Relaxed surfaces of BaO (P63/mmc)

Miller indices refer to the conventional cell with roughly a = 4.6 Å, c = 5.5 Å. A slab's termination, or an adsorbate's site, needn't be the most stable one. Unless it was free, the lattice is the bulk crystal's, which may come from another functional.

A (0001) slab (6 Ba and 6 O atoms), relaxed in r2SCAN+rVV10:
12
Lattice="4.5191 0 0 -2.2595 3.9136 0 0 0 29.682" pbc="T T F"
Ba 0 2.609 7.91
O 2.26 1.305 8.079
O 0 2.609 10.544
Ba 2.26 1.305 10.671
Ba 0 2.609 13.448
O 2.26 1.305 13.535
O 0 2.609 16.147
Ba 2.26 1.305 16.234
Ba 0 2.609 19.011
O 2.26 1.305 19.138
O 0 2.609 21.603
Ba 2.26 1.305 21.772

A (11-20) slab (14 Ba and 14 O atoms), relaxed in r2SCAN+rVV10:
28
Lattice="5.5528 0 0 0 7.8273 0 0 0 29.3573" pbc="T T F"
Ba 1.388 2.605 7.912
Ba 4.165 5.222 7.912
O 4.165 2.811 8.14
O 1.388 5.016 8.14
O 1.388 1.361 10.103
O 4.165 6.466 10.103
Ba 4.165 1.32 10.179
Ba 1.388 6.508 10.179
Ba 1.388 2.623 12.409
O 4.165 2.609 12.438
O 1.388 5.218 12.438
Ba 4.165 5.204 12.409
O 1.388 1.322 14.679
Ba 4.165 1.298 14.679
Ba 1.388 6.529 14.679
O 4.165 6.505 14.679
Ba 1.388 2.623 16.948
O 4.165 2.609 16.919
O 1.388 5.218 16.919
Ba 4.165 5.204 16.948
Ba 4.165 1.32 19.178
Ba 1.388 6.508 19.178
O 1.388 1.361 19.254
O 4.165 6.466 19.254
O 4.165 2.811 21.217
O 1.388 5.016 21.217
Ba 1.388 2.605 21.445
Ba 4.165 5.222 21.445
